Relaxed structures: amorphous In46Ga37Sn17 oxide

A learned potential made each cell by melting and quenching, and DFT then relaxed it at 0 K.

A cell of the glass, with its volume free (Ga14In18O62Sn7), relaxed in r2SCAN+rVV10:
101
Lattice="10.8077 0 0 0 10.8077 0 0 0 10.8077" pbc="T T T"
O 3.587 0.818 0.116
Sn 5.219 4.293 0.1
O 7.767 6.808 0.142
In 1.508 0.654 0.195
Ga 9.252 7.991 0.254
O 10.081 4.877 0.43
In 1.893 7.447 0.393
Ga 1.657 4.356 0.707
Ga 10.16 2.9 0.874
Ga 8.253 5.016 0.916
O 1.736 9.433 0.941
Sn 5.778 7.501 0.957
O 3.462 4.175 1.1
O 5.777 2.76 1.234
O 10.455 1.01 1.26
Ga 7.095 1.455 1.337
O 3.828 7.526 1.589
O 8.207 10.779 1.628
O 8.382 3.032 1.675
O 5.775 5.565 1.661
In 4.178 1.619 1.921
O 9.759 8.332 1.933
O 1.628 5.97 2.038
O 5.87 0.548 2.434
O 0.671 3.496 2.402
O 2.236 0.947 2.462
In 3.697 5.7 2.641
O 6.609 8.236 2.649
O 8.727 5.484 2.719
In 2.392 9.577 2.885
In 9.671 10.789 3.094
In 0.111 5.392 3.371
In 8.499 7.554 3.391
Ga 1.802 2.415 3.496
O 3.606 3.038 3.477
O 4.237 9.707 3.741
In 8.203 3.563 3.78
Sn 6.287 9.981 3.818
O 0.551 9.887 3.874
O 9.033 1.671 4.237
O 8.33 9.54 4.411
O 10.379 7.063 4.528
O 6.458 4.236 4.605
Ga 4.743 3.675 4.742
O 4.146 5.588 4.716
O 2.31 7.952 4.714
O 9.732 4.376 5.037
O 1.594 4.825 4.962
O 6.462 0.756 5.158
O 1.216 2.005 5.153
O 7.8 6.889 5.355
Sn 0.404 8.669 5.471
O 6.024 8.72 5.493
In 5.861 6.396 5.706
In 3.925 9.075 5.725
Sn 2.385 6.261 6.142
O 3.614 0.207 6.171
In 8.365 1.199 6.17
Sn 0.414 3.506 6.198
Ga 7.823 8.706 6.345
O 4.329 2.947 6.375
In 9.431 6.097 6.394
O 0.32 10.333 6.638
O 4.143 7.339 6.835
O 9.629 8.217 6.822
In 5.364 1.141 6.871
In 1.89 0.829 6.96
O 9.807 2.366 7.139
O 1.384 7.777 7.09
O 0.409 5.25 7.26
O 7.928 10.322 7.344
O 7.028 2.289 7.539
O 6.061 5.304 7.482
O 1.435 2.648 7.844
Ga 4.671 4.082 7.771
O 3.187 5.24 7.772
O 6.993 7.907 8.094
O 5.273 10.476 8.331
O 8.801 5.677 8.362
In 0.3 9.245 8.481
Ga 3.915 6.747 8.651
Ga 10.709 2.14 8.818
Ga 7.085 6.153 8.904
O 2.051 10.534 8.853
Sn 6.967 9.721 9.051
Ga 7.528 2.685 9.246
O 4.919 3.177 9.3
In 10.681 5.602 9.287
O 10.527 0.369 9.491
O 3.08 8.048 9.551
In 3.866 9.96 9.777
O 9.311 2.737 9.861
O 5.272 6.244 9.887
O 10.767 7.695 9.956
O 8.699 9.407 10.017
O 1.771 5.605 10.146
O 7.373 1.003 10.204
O 7.196 4.359 10.193
O 1.003 2.782 10.621
O 5.742 9.116 10.595
Ga 9.139 0.276 10.789

A cell of the glass, with its volume free (Ga14In18O62Sn7), relaxed in r2SCAN+rVV10:
101
Lattice="10.8327 0 0 0 10.8327 0 0 0 10.8327" pbc="T T T"
O 0.861 7.857 0.314
Ga 6.842 1.142 0.479
O 9.298 9.083 0.513
In 6.974 4.248 0.617
In 2.917 3.965 0.718
O 9.199 3.724 0.758
Sn 8.066 7.506 0.836
O 2.703 9.991 0.752
Sn 5.039 6.61 1.045
O 8.652 0.723 1.121
O 4.825 4.61 1.235
O 5.449 0.37 1.473
O 2.878 1.993 1.678
O 6.928 6.04 1.745
O 9.588 6.464 1.738
O 6.89 2.533 1.898
O 1.847 5.107 1.984
O 4.411 8.212 2.022
In 0.739 6.978 2.15
Sn 9.107 2.37 2.301
Ga 2.906 9.311 2.401
O 7.623 8.696 2.51
In 9.36 9.994 2.54
O 0.33 2.685 2.731
In 5.85 9.611 2.735
In 5.073 1.918 2.883
O 0.603 10.578 2.871
Ga 1.69 1.237 3.054
Ga 9.301 5.568 3.248
O 8.457 3.964 3.399
O 1.956 8.128 3.388
O 3.76 3.288 3.647
O 3.153 10.724 3.613
Sn 1.578 4.154 3.745
O 10.097 8.358 3.697
O 8.999 1.023 3.842
O 0.187 5.594 3.987
O 5.569 0.362 4.306
Ga 0.767 9.243 4.395
O 5.261 8.679 4.53
O 1.65 2.292 4.79
O 2.893 5.364 4.802
O 8.431 6.186 4.802
O 6.229 2.893 4.899
Sn 4.522 4.213 5.217
O 6.01 5.49 5.159
Ga 4.109 10.064 5.205
Sn 7.735 4.207 5.296
In 6.655 7.467 5.281
In 10.342 1.525 5.513
Ga 9.727 7.415 5.554
O 0.683 10.609 5.692
In 6.85 0.954 5.765
O 9.692 3.62 5.769
O 8.357 8.674 5.76
O 0.598 7.954 5.88
O 3.083 8.752 6.038
In 2.305 6.811 6.198
Ga 2.556 1.987 6.474
O 3.537 0.407 6.677
O 8.655 1.12 6.676
O 3.856 3.281 6.841
O 6.35 10.007 7.038
O 1.375 5.012 7.106
Ga 10.459 4.571 7.173
O 0.87 2.103 7.287
O 7.31 4.049 7.254
O 9.628 6.297 7.285
In 1.769 9.756 7.29
O 6.764 7.343 7.529
Ga 7.831 8.977 7.486
O 6.101 1.687 7.676
O 3.69 6.126 7.688
In 8.133 2.277 8.361
In 7.854 5.697 8.406
O 1.486 7.97 8.418
Sn 5.313 10.823 8.574
In 5.13 3.299 8.726
O 9.647 3.801 8.709
Ga 2.362 5.212 8.697
O 9.19 9.03 8.671
In 5.089 7.176 8.845
Ga 0.415 1.437 8.935
O 4.23 9.173 8.923
O 1.556 10.81 9.123
O 9.532 1.011 9.331
In 10.571 7.333 9.403
O 3.268 3.845 9.54
O 6.075 5.155 9.488
O 4.358 1.372 9.643
O 0.841 5.367 9.855
O 6.979 10.698 9.864
Ga 8.843 10.295 10.045
O 6.877 2.633 10.077
O 8.803 6.427 10.076
In 2.548 8.52 10.161
O 0.954 2.477 10.405
Ga 10.565 3.955 10.361
O 3.63 6.709 10.434
In 2.659 0.974 10.695
O 6.262 7.754 10.673

A cell of the glass, with its volume free (Ga15In17O60Sn6), relaxed in r2SCAN+rVV10:
98
Lattice="10.8093 0 0 0 10.8093 0 0 0 10.8093" pbc="T T T"
O 8.404 3.868 0.045
O 9.536 1.399 0.073
In 3.385 7.151 0.217
O 9.858 9.625 0.316
In 6.544 7.206 0.378
O 1.321 0.375 0.6
O 0.77 4.276 0.565
O 3.593 4.882 0.658
O 8.603 6.407 0.742
Ga 3.197 0.351 1.053
O 4.403 9.691 1.085
O 0.269 7.039 1.282
O 6.309 5.401 1.378
Ga 6.187 10.099 1.454
Sn 5.055 3.795 1.595
O 7.418 8.655 1.603
Sn 10.485 0.597 1.696
O 3.638 2.074 1.693
Sn 9.435 8.163 1.727
O 6.752 0.975 1.809
Ga 7.99 4.619 1.76
O 3.925 7.187 2.231
Sn 0.341 5.284 2.259
O 10.357 9.7 2.844
O 6.947 3.423 2.937
O 9.426 4.576 2.909
O 2.685 10.25 2.885
O 9.294 1.526 2.981
Ga 3.986 8.913 2.972
O 1.028 1.677 3.1
Ga 2.732 2.827 3.099
O 1.812 4.389 3.235
O 5.699 9.599 3.337
O 4.357 3.949 3.454
O 8.88 7.541 3.576
In 7.305 1.366 3.754
In 4.238 6.007 4.08
O 0.564 6.295 4.109
In 6.905 8.097 4.089
O 6.308 6.123 4.202
Ga 10.291 2.242 4.41
Sn 1.928 0.318 4.475
Ga 9.748 9.89 4.612
O 7.975 10.234 4.598
O 3.063 1.93 4.724
O 3.908 8.038 4.675
In 7.419 4.505 4.847
Ga 9.895 6.905 5.015
Ga 1.448 4.902 5.078
O 8.551 2.629 5.21
O 0.027 0.485 5.253
O 0.366 3.435 5.483
O 6.236 1.021 5.64
O 3.225 4.97 5.659
O 10.362 8.559 5.728
In 4.617 2.494 5.903
O 8.92 5.615 5.897
O 2.536 10.075 6.009
O 7.173 8.213 6.182
Ga 6.891 10.064 6.265
Ga 3.856 8.635 6.438
O 6.216 3.676 6.474
O 1.016 5.669 6.829
O 4.649 6.841 6.938
In 7.891 1.94 7.067
In 10.174 4.461 7.122
In 0.899 9.305 7.14
O 5.272 9.615 7.345
Sn 2.936 5.948 7.532
O 2.437 7.95 7.488
O 8.166 10.666 7.528
O 3.945 1.617 7.655
In 6.334 7.305 7.946
O 9.403 2.896 8.168
O 1.131 0.109 8.523
O 3.709 4.346 8.539
Ga 2.448 1.404 8.725
O 6.637 1.899 8.708
In 5.648 3.774 8.727
O 6.949 5.363 8.726
O 10.512 8.742 8.818
In 5.231 0.256 8.875
O 10.073 5.427 9.114
O 1.522 2.899 9.289
In 8.568 9.637 9.323
O 7.811 7.706 9.391
O 2.155 6.021 9.508
Ga 8.391 5.566 9.82
O 5.049 7.444 9.849
In 0.395 7.023 9.871
O 3.55 0.609 10.015
In 10.348 3.157 10.06
Ga 0.838 9.913 10.093
Ga 2.458 4.261 10.167
O 6.793 10.486 10.287
O 1.863 8.472 10.512
O 5.679 2.987 10.736
In 7.427 1.811 10.789
